Relaxed crystal structures

MgP2 (C2/m), relaxed in r2SCAN+rVV10:
{"group": "C2/m", "cell": {"a": 8.208, "b": 3.291, "c": 8.977, "beta": 93.19}, "sites": [["Mg", "4i", 0.1992, 0, 0.2198], ["P", "4i", 0.178, 0, 0.5448], ["P", "4i", 0.4812, 0, 0.1168]]}

MgAs2 (C2/m), relaxed in r2SCAN:
{"group": "C2/m", "cell": {"a": 10.221, "b": 3.06, "c": 9.089, "beta": 118.39}, "sites": [["Mg", "4i", 0.219, 0, 0.1599], ["As", "4i", 0.1317, 0, 0.5522], ["As", "4i", 0.4773, 0, 0.1276]]}
